Relaxed structures from a DFT study of a free-standing 0.57 nm diameter [111] nanowire of Nb (Im-3m); 4 atoms per repeat

They can include metastable forms, forms that only their symmetry keeps from distorting, and reference structures, such as a clean host or a free molecule. Many lattices were held, and may come from another functional.

A wire (4 Nb atoms), relaxed in PBEsol:
4
Lattice="2.8751 0 0 0 15.7 0 0 -7.85 13.5966" pbc="T F F"
Nb 2.765 4.541 5.671
Nb 1.949 2.145 5.837
Nb 1.936 5.705 7.76
Nb 1.119 3.309 7.926

A wire (4 Nb atoms), relaxed in r2SCAN:
4
Lattice="2.8751 0 0 0 15.7 0 0 -7.85 13.5966" pbc="T F F"
Nb 2.725 4.58 5.664
Nb 1.917 2.158 5.778
Nb 1.917 5.693 7.819
Nb 1.108 3.27 7.932

A wire (4 Nb atoms, net moment 1.7 μB), relaxed in r2SCAN:
4
Lattice="2.8751 0 0 0 15.7 0 0 -7.85 13.5966" pbc="T F F"
Nb 2.725 4.582 5.661
Nb 1.917 2.149 5.773
Nb 1.917 5.701 7.824
Nb 1.108 3.268 7.936
